Relaxed crystal structures

CrPSe3 (P-1), relaxed in r2SCAN+rVV10:
{"group": "P-1", "cell": {"a": 6.212, "b": 7.341, "c": 9.874, "alpha": 79.99, "beta": 89.1, "gamma": 88.52}, "sites": [["Cr", "2i", 0.2428, 0.0675, 0.4084], ["Cr", "2i", 0.243, 0.4003, 0.0776], ["P", "2i", 0.2425, 0.9355, 0.8383], ["P", "2i", 0.2552, 0.6968, 0.7238], ["Se", "2i", 0.0723, 0.7132, 0.0332], ["Se", "2i", 0.0761, 0.1209, 0.6285], ["Se", "2i", 0.0789, 0.3848, 0.3171], ["Se", "2i", 0.3791, 0.0629, 0.1615], ["Se", "2i", 0.4313, 0.4452, 0.8367], ["Se", "2i", 0.432, 0.7617, 0.5208]]}

GaCrSe3 (R3m), relaxed in r2SCAN+rVV10:
{"group": "R3m", "cell": {"a": 3.751, "c": 27.715}, "sites": [["Se", "3a", 0, 0, 0], ["Cr", "3a", 0, 0, 0.3804], ["Se", "3a", 0, 0, 0.7629], ["Ga", "3a", 0, 0, 0.8476], ["Se", "3a", 0, 0, 0.221]]}

GaCrTe3 (R3m), relaxed in r2SCAN+rVV10:
{"group": "R3m", "cell": {"a": 4.068, "c": 29.946}, "sites": [["Te", "3a", 0, 0, 0], ["Cr", "3a", 0, 0, 0.3813], ["Te", "3a", 0, 0, 0.762], ["Ga", "3a", 0, 0, 0.8478], ["Te", "3a", 0, 0, 0.2221]]}

InCrSe3 (R3m), relaxed in r2SCAN+rVV10:
{"group": "R3m", "cell": {"a": 3.862, "c": 28.414}, "sites": [["Se", "3a", 0, 0, 0], ["Cr", "3a", 0, 0, 0.3779], ["Se", "3a", 0, 0, 0.7575], ["In", "3a", 0, 0, 0.8471], ["Se", "3a", 0, 0, 0.2265]]}

InCrSe3 (R3m), relaxed in r2SCAN+rVV10:
{"group": "R3m", "cell": {"a": 3.788, "c": 27.635}, "sites": [["Se", "3a", 0, 0, 0], ["Cr", "3a", 0, 0, 0.3786], ["Se", "3a", 0, 0, 0.7678], ["In", "3a", 0, 0, 0.1717], ["Se", "3a", 0, 0, 0.5559]]}

InCrSe3 (P-3m1), relaxed in r2SCAN+rVV10:
{"group": "P-3m1", "cell": {"a": 3.863, "c": 18.979}, "sites": [["Se", "2d", "1/3", "2/3", 0.0767], ["Cr", "2c", 0, 0, 0.1428], ["Se", "2d", "2/3", "1/3", 0.2127], ["In", "2d", "2/3", "1/3", 0.3455], ["Se", "2d", "1/3", "2/3", 0.4159]]}

GaCrSe3 (P-3m1), relaxed in r2SCAN+rVV10:
{"group": "P-3m1", "cell": {"a": 3.755, "c": 18.541}, "sites": [["Se", "2d", "1/3", "2/3", 0.0805], ["Cr", "2c", 0, 0, 0.1501], ["Se", "2d", "2/3", "1/3", 0.2243], ["Ga", "2d", "2/3", "1/3", 0.3497], ["Se", "2d", "1/3", "2/3", 0.4107]]}

AlCrSe3 (P-3m1), relaxed in r2SCAN+rVV10:
{"group": "P-3m1", "cell": {"a": 3.744, "c": 18.628}, "sites": [["Se", "2d", "1/3", "2/3", 0.0806], ["Cr", "2c", 0, 0, 0.1499], ["Se", "2d", "2/3", "1/3", 0.2261], ["Al", "2d", "2/3", "1/3", 0.3495], ["Se", "2d", "1/3", "2/3", 0.4092]]}
